Relaxed structures from a DFT study of Sn on Si's site at the Si core of the basal 30° Shockley partial in SiC (P63mc)

They can include metastable forms and reference structures, such as a clean host or a free molecule. Learned potentials proposed many of the starting structures, and made any amorphous part.

The defect in the dipole's cell (C448Si447Sn), relaxed in r2SCAN:
896
Lattice="19.1785 -20.1684 -0.681 18.2296 20.1684 0.7312 0 0 12.3107" pbc="T T T"
Si 11.87 0.265 0.047
Si 20.818 -2.194 0.134
C 15.396 -0.329 0.088
C 17.266 -17.962 0.192
Si 20.832 -17.339 0.195
C 20.884 -15.449 0.249
C 20.898 -5.349 0.243
Si 19.106 -4.725 0.229
C 19.052 -2.83 0.159
C 24.433 -2.797 0.186
Si 15.492 -2.217 0.193
Si 26.209 -2.135 0.197
C 15.547 -15.437 0.285
Si 19.11 -14.813 0.26
C 19.138 -12.915 0.291
C 24.512 -12.928 0.314
Si 15.58 -12.289 0.324
Si 20.925 -12.289 0.292
C 15.589 -10.404 0.325
C 20.931 -10.396 0.303
Si 17.367 -9.772 0.302
Si 22.715 -9.762 0.324
C 17.36 -7.878 0.285
C 22.707 -7.859 0.318
Si 15.581 -7.259 0.299
Si 20.919 -7.24 0.284
C 15.562 -5.374 0.272
Si 13.781 -4.755 0.311
Si 24.475 -4.693 0.279
C 13.742 -2.862 0.276
Si 10.25 -2.318 0.337
C 13.8 -12.904 0.364
C 10.254 -10.39 0.427
C 26.292 -10.404 0.385
Si 12.033 -9.773 0.376
C 12.031 -7.892 0.356
Si 10.251 -7.285 0.417
Si 26.286 -7.211 0.393
C 10.248 -5.413 0.421
C 26.282 -5.298 0.359
Si 28.075 -9.768 0.451
C 28.068 -7.855 0.477
Si 8.478 -4.785 0.495
Si 29.896 -4.699 0.544
C 8.486 -2.907 0.535
C 31.674 -5.352 0.597
C 29.939 -2.802 0.604
Si 8.668 0.247 0.591
C 3.22 -2.847 0.666
Si 4.998 -2.223 0.65
Si 31.753 -2.194 0.69
C 5.073 -0.329 0.748
C 31.878 -0.3 0.837
Si 3.324 0.309 0.777
Si 35.418 0.316 0.838
Si 30.141 0.343 0.91
C 3.425 2.2 0.873
Si 7.053 2.786 0.938
C 8.85 2.113 0.989
C 30.199 2.24 1.025
Si 33.736 2.842 0.961
C 7.095 4.684 0.996
Si 5.308 5.337 0.965
Si 7.122 7.859 1.041
Si 28.478 2.971 1.142
Si 10.704 5.296 1.122
Si 32.013 5.373 1.069
C 10.701 7.211 1.124
C 28.486 4.827 1.163
Si 26.707 5.421 1.24
C 26.703 7.298 1.231
Si 12.48 7.853 1.206
Si 28.481 7.905 1.172
C 12.469 9.753 1.216
Si 24.925 10.399 1.227
C 24.928 12.28 1.223
Si 12.474 12.922 1.248
C 24.998 2.254 1.315
C 12.502 4.683 1.259
C 23.181 4.754 1.322
Si 16.079 5.35 1.328
Si 21.404 5.374 1.343
C 16.055 7.246 1.284
C 21.383 7.265 1.31
Si 17.829 7.876 1.304
Si 23.153 7.897 1.284
C 17.819 9.765 1.293
C 23.149 9.777 1.266
Si 14.251 10.389 1.262
Si 19.597 10.399 1.292
C 14.255 12.29 1.282
C 19.604 12.292 1.3
Si 17.828 12.914 1.308
Si 23.158 12.908 1.27
C 17.853 14.803 1.339
C 23.174 14.79 1.3
Si 16.081 15.435 1.339
Si 21.41 15.429 1.337
Si 25.073 0.355 1.437
C 14.343 2.19 1.423
C 19.707 2.218 1.428
Si 12.527 2.785 1.355
Si 17.919 2.838 1.427
Si 23.223 2.867 1.372
C 17.867 4.727 1.359
C 16.131 17.33 1.4
Si 17.921 17.959 1.417
C 23.342 -0.294 1.526
Si 19.807 0.323 1.535
C 17.999 19.852 1.495
C 18.06 -0.319 1.575
Si 14.453 0.299 1.601
C 19.927 -17.969 1.718
Si 18.163 -17.335 1.738
C 16.394 -2.844 1.732
C 21.731 -2.817 1.695
Si 18.15 -2.207 1.686
Si 23.502 -2.177 1.689
C 12.664 -0.352 1.694
C 18.211 -15.444 1.792
Si 16.442 -14.808 1.823
Si 21.792 -14.82 1.791
C 21.822 -12.919 1.803
Si 18.247 -12.292 1.834
Si 23.614 -12.296 1.846
C 18.258 -10.402 1.84
Si 20.038 -9.764 1.838
C 14.692 -7.879 1.846
C 20.03 -7.867 1.824
Si 18.246 -7.25 1.816
C 18.225 -5.362 1.781
C 23.583 -5.331 1.819
Si 16.441 -4.737 1.793
Si 21.784 -4.71 1.774
C 27.207 -2.72 1.816
Si 12.829 -2.234 1.807
C 16.465 -12.914 1.853
Si 12.914 -12.275 1.91
C 12.923 -10.397 1.905
C 23.611 -10.397 1.87
Si 14.698 -9.77 1.866
Si 25.397 -9.76 1.914
C 25.389 -7.847 1.92
Si 12.911 -7.265 1.883
Si 23.598 -7.227 1.862
C 12.893 -5.379 1.867
Si 11.113 -4.758 1.943
Si 27.192 -4.653 1.904
Si 9.362 -9.774 1.975
C 9.361 -7.898 1.962
Si 7.588 -7.277 2.022
Si 28.968 -7.224 2.034
C 7.597 -5.401 2.045
C 11.067 -2.832 1.95
C 28.977 -5.318 2.051
Si 5.838 -4.751 2.105
Si 7.665 -2.26 2.117
Si 29.052 -2.16 2.144
Si 32.581 -4.724 2.16
C 5.876 -2.858 2.163
C 32.631 -2.827 2.228
Si 2.347 -2.212 2.216
C 7.827 -0.369 2.195
Si 34.43 -2.205 2.266
C 2.419 -0.317 2.293
Si 0.664 0.312 2.315
Si 6.026 0.285 2.277
Si 27.635 0.551 2.347
C 34.518 -0.311 2.365
Si 32.76 0.326 2.402
C 6.127 2.173 2.444
Si 4.344 2.817 2.429
C 29.273 -0.294 2.455
C 32.841 2.216 2.495
C 4.396 4.712 2.487
Si 9.785 2.725 2.62
Si 31.089 2.859 2.565
C 9.797 4.644 2.625
C 31.119 4.748 2.613
Si 8.009 5.307 2.558
C 8.025 7.22 2.58
C 27.618 2.369 2.705
Si 29.365 5.418 2.693
C 29.368 7.296 2.701
Si 9.804 7.849 2.651
C 9.792 9.755 2.679
Si 11.573 10.392 2.746
Si 25.851 2.919 2.825
C 25.825 4.792 2.798
Si 13.399 5.329 2.8
Si 24.053 5.398 2.845
C 13.38 7.23 2.761
C 24.041 7.283 2.821
Si 15.158 7.866 2.811
Si 20.494 7.885 2.846
Si 25.814 7.904 2.777
C 15.146 9.758 2.807
C 20.486 9.77 2.83
C 25.813 9.777 2.758
Si 16.927 10.394 2.829
Si 22.262 10.402 2.809
C 11.572 12.3 2.772
C 16.933 12.29 2.842
C 22.267 12.29 2.811
Si 15.154 12.914 2.831
Si 20.495 12.914 2.839
C 11.61 2.135 2.897
C 22.356 2.232 2.93
C 15.194 4.714 2.868
C 20.528 4.737 2.894
Si 18.746 5.362 2.89
C 18.722 7.256 2.85
C 15.178 14.806 2.862
C 20.516 14.8 2.87
Si 18.749 15.433 2.888
C 18.794 17.327 2.946
C 26.054 -0.245 2.99
Si 22.446 0.338 3.046
C 17.039 2.207 2.976
Si 15.241 2.824 2.95
Si 20.577 2.849 2.953
C 15.405 -0.333 3.132
C 20.7 -0.308 3.093
Si 17.151 0.312 3.089
C 19.05 -2.828 3.239
Si 20.815 -2.194 3.213
C 17.264 -17.965 3.265
Si 20.833 -17.346 3.265
C 20.883 -15.462 3.314
Si 19.111 -14.819 3.337
Si 20.934 -12.296 3.328
C 15.562 -5.374 3.346
C 20.898 -5.341 3.318
Si 19.104 -4.722 3.308
C 13.743 -2.866 3.332
C 24.449 -2.782 3.261
Si 15.491 -2.22 3.258
Si 26.237 -2.115 3.28
Si 11.794 0.254 3.295
C 15.545 -15.439 3.358
C 13.79 -12.905 3.435
C 19.14 -12.919 3.371
C 24.535 -12.926 3.374
Si 15.563 -12.288 3.391
C 15.587 -10.403 3.397
C 20.931 -10.396 3.382
Si 17.364 -9.77 3.378
Si 22.715 -9.76 3.402
C 12.032 -7.892 3.433
C 17.359 -7.876 3.36
C 22.705 -7.856 3.397
Si 15.58 -7.259 3.375
Si 20.918 -7.228 3.356
C 26.284 -5.298 3.434
Si 13.782 -4.757 3.384
Si 24.481 -4.683 3.354
C 10.254 -10.389 3.505
C 26.294 -10.403 3.461
Si 12.034 -9.774 3.451
Si 28.076 -9.767 3.528
Si 10.252 -7.287 3.485
Si 26.288 -7.21 3.468
C 10.247 -5.416 3.492
C 28.07 -7.855 3.554
Si 8.476 -4.792 3.584
Si 29.894 -4.701 3.626
C 8.475 -2.918 3.645
Si 10.229 -2.317 3.597
C 31.673 -5.352 3.675
C 3.22 -2.846 3.737
C 29.935 -2.804 3.694
Si 5 -2.224 3.719
Si 31.748 -2.189 3.775
C 5.084 -0.33 3.792
Si 3.329 0.307 3.833
Si 8.596 0.26 3.841
C 31.859 -0.295 3.933
Si 35.42 0.315 3.914
C 3.429 2.196 3.947
Si 30.101 0.351 4.006
Si 7.041 2.799 4.023
Si 33.735 2.842 4.037
Si 5.311 5.338 4.039
C 8.816 2.136 4.085
C 30.203 2.239 4.109
C 7.091 4.691 4.074
Si 32.011 5.373 4.144
Si 7.132 7.859 4.11
C 10.22 -0.508 4.159
Si 28.473 2.928 4.228
C 28.483 4.803 4.244
Si 10.704 5.296 4.197
C 10.696 7.211 4.2
Si 28.482 7.907 4.249
C 12.507 4.688 4.33
Si 26.71 5.416 4.318
C 26.706 7.295 4.309
Si 12.478 7.852 4.284
C 12.468 9.753 4.294
C 23.149 9.777 4.343
Si 14.251 10.389 4.34
Si 24.925 10.4 4.304
C 24.929 12.282 4.299
Si 12.474 12.922 4.326
Si 23.158 12.908 4.345
C 24.998 2.263 4.389
Si 12.54 2.796 4.426
Si 23.224 2.868 4.447
C 17.866 4.726 4.437
C 23.181 4.755 4.399
Si 16.078 5.348 4.406
Si 21.404 5.374 4.42
C 16.054 7.245 4.362
C 21.383 7.266 4.387
Si 17.829 7.876 4.382
Si 23.153 7.897 4.361
C 17.819 9.765 4.37
Si 19.597 10.398 4.37
C 14.254 12.29 4.36
C 19.604 12.291 4.378
Si 17.828 12.914 4.386
C 17.853 14.803 4.418
C 23.174 14.791 4.373
Si 16.081 15.436 4.417
Si 21.41 15.43 4.412
Si 25.113 0.372 4.497
C 14.359 2.192 4.495
C 19.704 2.217 4.507
Si 17.916 2.837 4.506
C 16.132 17.33 4.478
Si 17.922 17.96 4.495
C 23.363 -0.285 4.587
Si 19.797 0.323 4.615
C 18.002 19.855 4.575
C 21.915 -12.98 4.744
C 18.041 -0.317 4.656
Si 14.538 0.298 4.663
C 19.932 -17.963 4.798
Si 18.161 -17.342 4.812
Si 21.809 -14.844 4.844
C 16.382 -2.838 4.811
C 21.734 -2.813 4.77
Si 18.143 -2.205 4.764
Si 23.507 -2.17 4.762
C 12.849 -0.366 4.751
C 18.202 -15.459 4.861
Si 16.434 -14.81 4.896
C 16.432 -12.914 4.915
Si 18.202 -12.296 4.895
Si 23.646 -12.301 4.9
C 18.258 -10.4 4.918
C 23.611 -10.395 4.948
Si 14.704 -9.777 4.944
Si 20.028 -9.719 4.9
C 14.704 -7.893 4.925
C 20.02 -7.835 4.889
Si 18.239 -7.237 4.891
Si 23.605 -7.214 4.934
C 12.927 -5.418 4.944
C 18.217 -5.352 4.858
C 23.586 -5.323 4.891
Si 16.433 -4.731 4.871
Si 21.785 -4.708 4.851
C 27.198 -2.73 4.898
Si 12.874 -2.261 4.881
Si 12.916 -12.275 4.989
C 12.925 -10.397 4.983
Si 25.398 -9.759 4.99
C 9.364 -7.891 5.04
C 25.392 -7.845 4.996
Si 12.929 -7.286 4.961
Si 11.153 -4.838 5.018
Si 27.189 -4.657 4.982
C 11.168 -3.009 5.02
Si 9.364 -9.771 5.053
Si 7.587 -7.278 5.101
Si 28.967 -7.225 5.112
C 7.59 -5.406 5.125
C 28.974 -5.322 5.13
Si 5.828 -4.757 5.183
Si 32.583 -4.725 5.237
C 5.844 -2.871 5.243
Si 7.603 -2.254 5.199
Si 29.022 -2.148 5.223
C 32.636 -2.83 5.304
Si 2.354 -2.212 5.293
Si 34.433 -2.204 5.343
C 7.617 -0.362 5.295
C 2.438 -0.316 5.369
C 34.525 -0.31 5.44
Si 0.674 0.314 5.394
Si 5.932 0.297 5.368
C 29.161 -0.263 5.516
Si 32.772 0.328 5.471
C 6.108 2.18 5.525
Si 4.341 2.819 5.509
C 32.846 2.218 5.573
Si 31.094 2.862 5.64
C 4.404 4.701 5.562
Si 8.008 5.308 5.636
Si 9.803 2.738 5.687
C 9.802 4.651 5.702
C 31.123 4.751 5.69
C 8.015 7.22 5.662
Si 9.799 7.848 5.731
C 27.59 2.373 5.778
Si 29.368 5.421 5.763
C 13.377 7.228 5.839
C 29.371 7.297 5.777
C 9.791 9.755 5.757
C 25.815 9.78 5.836
Si 11.572 10.392 5.824
C 10.246 -0.516 5.899
Si 25.836 2.93 5.899
C 15.192 4.713 5.949
C 25.82 4.799 5.877
Si 13.396 5.325 5.881
Si 24.05 5.402 5.922
C 18.722 7.256 5.928
C 24.04 7.285 5.898
Si 15.156 7.865 5.889
Si 20.494 7.885 5.924
Si 25.815 7.905 5.854
C 15.145 9.758 5.885
C 20.486 9.771 5.907
Si 16.927 10.393 5.907
Si 22.262 10.403 5.887
C 11.571 12.299 5.85
C 16.932 12.289 5.92
C 22.269 12.292 5.888
Si 15.154 12.913 5.908
Si 20.496 12.914 5.917
C 15.179 14.805 5.94
C 20.518 14.801 5.948
C 25.948 -0.283 6.046
C 11.641 2.154 5.956
C 22.36 2.232 6.007
Si 15.237 2.823 6.031
Si 20.579 2.849 6.03
C 20.529 4.737 5.971
Si 18.747 5.361 5.967
Si 18.75 15.434 5.966
C 18.798 17.328 6.023
Si 22.458 0.338 6.114
Si 27.59 0.555 6.141
C 17.036 2.208 6.058
C 15.396 -0.327 6.243
C 20.708 -0.307 6.166
Si 11.87 0.265 6.202
Si 17.146 0.314 6.187
C 17.266 -17.964 6.347
C 19.052 -2.827 6.314
C 24.432 -2.795 6.341
Si 15.49 -2.215 6.349
Si 20.818 -2.194 6.289
Si 20.834 -17.328 6.351
C 15.547 -15.436 6.441
C 20.886 -15.421 6.404
Si 19.073 -14.842 6.415
C 18.946 -12.98 6.446
Sn 20.921 -12.284 6.446
C 17.362 -7.873 6.44
Si 20.918 -7.232 6.44
C 15.561 -5.372 6.427
C 20.897 -5.342 6.398
Si 19.104 -4.72 6.385
Si 24.475 -4.69 6.434
C 13.742 -2.861 6.431
Si 26.209 -2.135 6.353
C 13.794 -12.904 6.519
C 24.504 -12.932 6.469
Si 15.57 -12.29 6.48
C 15.589 -10.404 6.48
C 26.291 -10.404 6.54
C 20.933 -10.191 6.459
Si 12.034 -9.774 6.531
Si 17.366 -9.768 6.458
Si 22.735 -9.714 6.48
C 12.032 -7.892 6.512
C 22.724 -7.825 6.473
Si 15.581 -7.258 6.454
Si 26.287 -7.21 6.548
C 26.281 -5.297 6.514
Si 13.78 -4.755 6.467
Si 10.25 -2.319 6.492
C 10.255 -10.391 6.582
Si 28.074 -9.768 6.607
C 28.068 -7.856 6.633
Si 10.252 -7.286 6.573
C 10.249 -5.414 6.577
Si 8.479 -4.786 6.651
Si 29.895 -4.699 6.699
C 8.487 -2.908 6.69
Si 8.669 0.245 6.747
C 31.673 -5.352 6.752
C 3.219 -2.847 6.821
C 29.939 -2.802 6.759
Si 4.998 -2.224 6.805
Si 31.753 -2.193 6.845
C 5.074 -0.33 6.904
Si 3.324 0.31 6.932
C 31.879 -0.299 6.992
Si 35.418 0.316 6.993
C 3.425 2.201 7.029
Si 30.141 0.343 7.066
C 8.852 2.112 7.145
Si 7.055 2.782 7.094
Si 33.736 2.842 7.117
Si 5.307 5.328 7.12
C 30.2 2.242 7.181
C 7.096 4.681 7.152
Si 32.011 5.373 7.224
Si 7.118 7.858 7.196
Si 28.479 2.972 7.297
C 28.488 4.827 7.318
Si 10.702 5.296 7.278
C 10.695 7.211 7.279
Si 28.483 7.905 7.327
C 12.501 4.683 7.414
Si 26.708 5.421 7.396
C 16.055 7.246 7.439
C 26.705 7.298 7.387
Si 12.477 7.852 7.362
Si 23.153 7.897 7.44
C 12.467 9.753 7.372
C 17.819 9.765 7.448
C 23.149 9.777 7.421
Si 14.251 10.389 7.417
Si 19.597 10.399 7.448
Si 24.925 10.399 7.383
C 14.254 12.29 7.437
C 24.928 12.28 7.378
Si 12.474 12.922 7.404
Si 23.158 12.908 7.425
C 24.998 2.254 7.47
Si 12.527 2.786 7.51
Si 23.223 2.867 7.527
C 17.867 4.727 7.514
C 23.182 4.754 7.477
Si 16.079 5.35 7.483
Si 21.404 5.374 7.498
C 21.384 7.265 7.465
Si 17.829 7.876 7.46
C 19.604 12.292 7.455
Si 17.828 12.914 7.464
C 17.853 14.803 7.495
C 23.174 14.79 7.456
Si 16.081 15.436 7.494
Si 21.41 15.429 7.492
Si 25.074 0.355 7.592
C 14.343 2.19 7.579
C 19.707 2.218 7.584
Si 17.919 2.838 7.583
C 16.131 17.331 7.556
Si 17.921 17.961 7.572
C 18.06 -0.318 7.731
C 23.343 -0.294 7.682
Si 19.807 0.324 7.691
C 18.001 19.855 7.651
Si 18.15 -2.206 7.842
Si 23.502 -2.177 7.846
C 12.664 -0.351 7.85
Si 14.453 0.3 7.756
C 19.929 -17.962 7.875
Si 18.16 -17.342 7.9
C 18.221 -5.353 7.936
Si 16.438 -4.733 7.948
Si 21.783 -4.709 7.932
C 16.392 -2.841 7.887
C 21.73 -2.815 7.851
C 18.202 -15.46 7.959
Si 16.435 -14.811 7.985
Si 21.813 -14.847 7.985
C 16.434 -12.916 8.027
Si 18.203 -12.296 8.007
Si 23.646 -12.3 8.035
C 18.259 -10.4 7.995
C 23.612 -10.394 8.025
Si 14.699 -9.771 8.023
Si 20.028 -9.718 8.011
C 14.693 -7.88 8.002
C 20.021 -7.835 7.995
Si 12.912 -7.266 8.039
Si 18.24 -7.237 7.976
Si 23.604 -7.214 8.02
C 12.893 -5.379 8.023
C 23.585 -5.322 7.979
C 27.207 -2.72 7.972
Si 12.828 -2.234 7.963
C 21.917 -12.984 8.146
Si 12.916 -12.276 8.07
C 12.924 -10.398 8.062
Si 9.363 -9.774 8.13
Si 25.398 -9.758 8.071
C 9.361 -7.899 8.117
C 25.391 -7.845 8.077
Si 11.113 -4.758 8.099
Si 27.192 -4.653 8.06
C 11.067 -2.832 8.106
Si 7.588 -7.277 8.177
Si 28.967 -7.224 8.19
C 7.597 -5.401 8.2
C 28.976 -5.318 8.207
Si 5.838 -4.751 8.26
Si 32.581 -4.724 8.315
C 5.876 -2.858 8.319
Si 7.666 -2.262 8.272
Si 29.052 -2.16 8.3
C 7.829 -0.371 8.35
C 32.631 -2.827 8.383
Si 2.347 -2.211 8.371
Si 34.43 -2.204 8.422
C 2.419 -0.317 8.449
Si 6.028 0.281 8.432
C 34.519 -0.31 8.522
Si 0.666 0.315 8.47
Si 27.635 0.551 8.502
C 29.273 -0.293 8.61
Si 32.761 0.327 8.558
C 6.132 2.166 8.6
Si 4.351 2.807 8.586
C 4.41 4.693 8.646
C 32.842 2.217 8.651
Si 31.09 2.86 8.722
Si 8.006 5.307 8.715
C 8.015 7.22 8.741
Si 9.784 2.725 8.775
C 9.796 4.644 8.781
C 31.121 4.749 8.77
Si 29.366 5.418 8.85
Si 9.799 7.849 8.808
C 9.79 9.755 8.835
C 27.619 2.37 8.86
C 13.379 7.23 8.916
C 29.37 7.296 8.859
Si 25.815 7.904 8.932
C 25.814 9.777 8.914
Si 11.572 10.392 8.901
C 11.571 12.3 8.928
Si 25.851 2.919 8.98
C 15.193 4.714 9.023
C 20.528 4.737 9.049
C 25.826 4.792 8.953
Si 13.398 5.329 8.955
Si 18.746 5.362 9.045
Si 24.053 5.398 9
C 18.722 7.256 9.005
C 24.041 7.283 8.976
Si 15.157 7.866 8.966
Si 20.494 7.885 9.001
C 15.146 9.758 8.962
C 20.486 9.77 8.985
Si 16.927 10.394 8.984
Si 22.262 10.402 8.965
C 16.933 12.29 8.998
C 22.267 12.29 8.966
Si 15.153 12.914 8.986
Si 20.495 12.914 8.994
C 15.178 14.806 9.018
C 20.516 14.8 9.025
Si 18.749 15.434 9.043
C 26.055 -0.245 9.145
C 11.61 2.135 9.052
C 17.039 2.207 9.131
C 22.356 2.232 9.086
Si 15.241 2.825 9.106
Si 20.577 2.849 9.108
C 18.795 17.327 9.101
C 20.7 -0.307 9.249
Si 17.15 0.313 9.245
Si 22.446 0.338 9.202
C 15.404 -0.332 9.288
C 17.264 -17.966 9.428
Si 20.833 -17.346 9.432
C 19.05 -2.828 9.395
C 24.45 -2.782 9.419
Si 15.491 -2.22 9.414
Si 20.815 -2.194 9.37
Si 26.237 -2.115 9.437
C 20.883 -15.463 9.493
C 15.545 -15.439 9.521
Si 19.111 -14.82 9.493
C 19.14 -12.919 9.52
C 20.932 -10.396 9.534
Si 17.364 -9.77 9.536
C 17.358 -7.876 9.517
C 22.705 -7.856 9.55
Si 15.58 -7.259 9.532
Si 20.918 -7.227 9.525
C 15.562 -5.374 9.502
C 20.898 -5.341 9.481
Si 13.782 -4.757 9.54
Si 19.104 -4.722 9.465
Si 24.481 -4.683 9.514
C 13.743 -2.866 9.488
Si 11.793 0.254 9.451
C 13.791 -12.905 9.602
C 24.535 -12.926 9.566
Si 15.564 -12.289 9.565
Si 20.934 -12.296 9.565
C 15.587 -10.403 9.557
C 26.294 -10.403 9.619
Si 12.034 -9.774 9.607
Si 22.715 -9.759 9.557
C 12.032 -7.892 9.589
Si 10.252 -7.287 9.641
Si 26.288 -7.21 9.626
C 10.247 -5.416 9.647
C 26.284 -5.297 9.591
C 10.254 -10.389 9.661
Si 28.076 -9.767 9.685
C 28.07 -7.854 9.71
Si 8.476 -4.792 9.74
C 31.673 -5.352 9.83
Si 29.894 -4.7 9.782
C 8.475 -2.918 9.802
C 29.935 -2.804 9.849
Si 10.229 -2.317 9.753
C 3.22 -2.846 9.893
Si 5 -2.224 9.875
Si 31.748 -2.189 9.93
C 5.083 -0.33 9.947
Si 3.329 0.307 9.99
Si 8.595 0.26 9.996
C 31.859 -0.295 10.089
Si 35.42 0.314 10.073
C 3.428 2.195 10.104
Si 30.101 0.351 10.161
C 8.816 2.136 10.241
Si 7.041 2.799 10.179
Si 33.735 2.841 10.196
C 7.09 4.691 10.233
Si 5.311 5.339 10.202
C 10.22 -0.508 10.315
C 30.203 2.239 10.265
Si 32.011 5.373 10.304
Si 7.132 7.86 10.283
Si 28.473 2.928 10.384
C 28.483 4.803 10.4
Si 10.704 5.296 10.352
C 10.696 7.211 10.356
Si 12.478 7.852 10.439
Si 28.483 7.907 10.406
C 12.468 9.753 10.449
C 24.998 2.263 10.545
C 12.507 4.688 10.485
Si 26.71 5.416 10.474
C 16.054 7.245 10.517
C 21.383 7.266 10.542
C 26.706 7.295 10.465
Si 17.829 7.876 10.537
Si 23.153 7.897 10.517
C 17.819 9.765 10.525
C 23.149 9.777 10.498
Si 14.251 10.389 10.495
Si 19.597 10.398 10.525
Si 24.925 10.4 10.46
C 14.254 12.29 10.515
C 19.604 12.291 10.533
C 24.929 12.282 10.455
Si 12.474 12.922 10.481
Si 17.828 12.914 10.542
Si 23.158 12.908 10.5
C 23.174 14.791 10.529
Si 12.54 2.796 10.581
Si 23.224 2.868 10.602
C 17.866 4.726 10.592
C 23.181 4.755 10.554
Si 16.078 5.349 10.561
Si 21.404 5.374 10.575
C 17.853 14.803 10.573
Si 16.081 15.436 10.572
Si 21.41 15.43 10.567
C 16.132 17.33 10.633
Si 17.922 17.96 10.65
C 23.363 -0.285 10.743
Si 25.113 0.372 10.653
C 14.359 2.192 10.651
C 19.704 2.217 10.662
Si 17.916 2.837 10.661
C 18.002 19.855 10.729
C 18.042 -0.317 10.811
Si 14.538 0.298 10.819
Si 19.797 0.323 10.77
C 21.735 -2.814 10.927
Si 18.143 -2.206 10.92
Si 23.507 -2.169 10.918
C 12.849 -0.366 10.906
C 19.929 -17.97 10.956
Si 18.164 -17.336 10.973
C 18.212 -15.445 11.028
Si 21.789 -14.816 11.037
C 18.222 -5.361 11.014
Si 16.436 -4.735 11.026
Si 21.786 -4.708 11.01
C 16.383 -2.84 10.966
Si 12.874 -2.261 11.037
Si 16.442 -14.809 11.058
C 16.465 -12.914 11.088
C 21.821 -12.916 11.087
Si 12.915 -12.274 11.149
Si 18.247 -12.292 11.067
Si 23.614 -12.295 11.09
C 12.924 -10.396 11.14
C 18.258 -10.402 11.073
C 23.612 -10.396 11.103
Si 14.703 -9.775 11.101
Si 20.037 -9.765 11.073
Si 25.397 -9.759 11.148
C 14.703 -7.892 11.081
C 20.029 -7.867 11.06
Si 12.928 -7.285 11.116
Si 18.244 -7.25 11.05
Si 23.599 -7.227 11.093
C 12.927 -5.418 11.1
C 23.584 -5.331 11.05
Si 27.19 -4.657 11.138
C 27.198 -2.73 11.053
Si 9.363 -9.77 11.208
C 9.364 -7.89 11.195
C 25.39 -7.846 11.153
Si 11.153 -4.838 11.173
C 11.168 -3.009 11.176
Si 7.587 -7.278 11.256
Si 28.967 -7.225 11.268
C 7.589 -5.406 11.281
C 28.974 -5.322 11.286
Si 5.828 -4.757 11.339
Si 32.583 -4.725 11.392
C 5.843 -2.871 11.398
Si 7.602 -2.252 11.354
Si 2.354 -2.212 11.449
Si 29.022 -2.148 11.379
C 32.636 -2.83 11.459
Si 34.432 -2.205 11.499
C 7.615 -0.359 11.45
C 2.437 -0.317 11.525
Si 0.672 0.31 11.55
Si 5.929 0.301 11.523
C 34.525 -0.312 11.597
Si 32.772 0.327 11.627
C 29.161 -0.263 11.671
C 6.102 2.187 11.68
C 32.845 2.217 11.729
Si 4.334 2.829 11.665
C 4.39 4.72 11.721
Si 9.803 2.739 11.843
Si 31.093 2.861 11.796
C 31.121 4.75 11.848
Si 8.01 5.309 11.793
C 8.024 7.22 11.823
C 27.589 2.373 11.933
C 9.803 4.651 11.858
Si 29.367 5.42 11.919
C 29.37 7.297 11.934
Si 9.804 7.848 11.888
C 9.792 9.755 11.913
C 25.82 4.798 12.032
Si 13.397 5.326 12.036
C 13.379 7.228 11.994
Si 15.157 7.865 12.044
Si 25.815 7.905 12.009
C 15.146 9.758 12.04
C 25.814 9.78 11.991
Si 11.573 10.392 11.979
Si 22.262 10.403 12.042
C 11.571 12.299 12.006
C 22.269 12.291 12.044
C 10.246 -0.516 12.055
C 11.641 2.154 12.112
Si 25.836 2.93 12.054
C 15.192 4.713 12.104
C 20.529 4.737 12.126
Si 18.747 5.362 12.123
Si 24.05 5.401 12.078
C 18.722 7.256 12.083
C 24.04 7.285 12.054
Si 20.494 7.885 12.079
C 20.486 9.771 12.063
Si 16.927 10.393 12.062
C 16.933 12.289 12.075
Si 15.154 12.913 12.064
Si 20.496 12.914 12.072
C 15.179 14.805 12.095
C 20.518 14.801 12.103
Si 18.75 15.434 12.121
C 25.947 -0.283 12.202
C 17.036 2.208 12.213
C 22.36 2.232 12.162
Si 15.237 2.823 12.187
Si 20.579 2.849 12.185
C 18.798 17.328 12.179
C 20.707 -0.307 12.321
Si 17.146 0.313 12.342
Si 22.457 0.339 12.269
Si 27.589 0.554 12.297
